Relaxed point defects in Nb2C (P-3m1)

Each is one defect in a periodic cell, named by the atoms that it adds and removes. Nearby atoms may have rearranged, and its site needn't be the most stable one. Unless it was free, the lattice is the bulk crystal's, which may come from another functional.

Pd in place of one C atom (C17Nb36Pd), relaxed in r2SCAN:
54
Lattice="-9.3998 0 0 4.6999 -8.1405 0 0 0 9.9658" pbc="T T T"
Nb -1.569 -6.333 1.198
Nb 1.578 -6.333 1.198
Nb -6.242 -3.604 1.215
Nb -3.148 -3.604 1.215
Nb 0.005 -3.607 1.198
Nb -4.695 -0.925 1.215
Pd -4.695 -8.138 1.298
Nb -4.695 -5.814 1.318
Nb -7.383 -1.159 1.318
Nb -2.007 -1.159 1.318
Nb -3.135 -7.237 3.721
Nb 0.005 -7.247 3.682
Nb 3.144 -7.237 3.722
Nb -1.574 -4.513 3.682
Nb 1.583 -4.513 3.682
Nb 0.005 -1.799 3.721
Nb -4.695 -4.479 3.78
Nb -6.226 -1.827 3.78
Nb -3.164 -1.827 3.78
C 0.005 -5.424 4.92
C -4.695 -8.138 4.967
C -1.571 -8.129 4.97
C 1.58 -8.129 4.97
C -3.125 -5.436 4.97
C 3.134 -5.436 4.97
C -4.695 -2.711 5.044
C -1.55 -2.708 4.97
C 1.559 -2.708 4.97
Nb -4.695 -6.344 6.212
Nb -1.556 -6.325 6.204
Nb 1.565 -6.325 6.204
Nb -6.284 -3.628 6.223
Nb -3.107 -3.628 6.223
Nb 0.004 -3.623 6.204
Nb -7.842 -0.894 6.212
Nb -4.695 -0.877 6.223
Nb -1.549 -0.894 6.212
Nb -3.111 -7.223 8.708
Nb 0.005 -7.235 8.696
Nb 3.121 -7.223 8.708
Nb -4.695 -4.516 8.661
Nb -1.563 -4.519 8.696
Nb 1.573 -4.519 8.696
Nb -6.259 -1.808 8.661
Nb -3.132 -1.808 8.661
Nb 0.005 -1.827 8.708
C -1.54 -8.106 9.88
C 1.55 -8.106 9.88
C -3.09 -5.422 9.88
C 3.099 -5.422 9.88
C -4.695 -2.711 9.909
C -1.545 -2.746 9.88
C 1.554 -2.746 9.88
C 0.005 -5.424 9.954
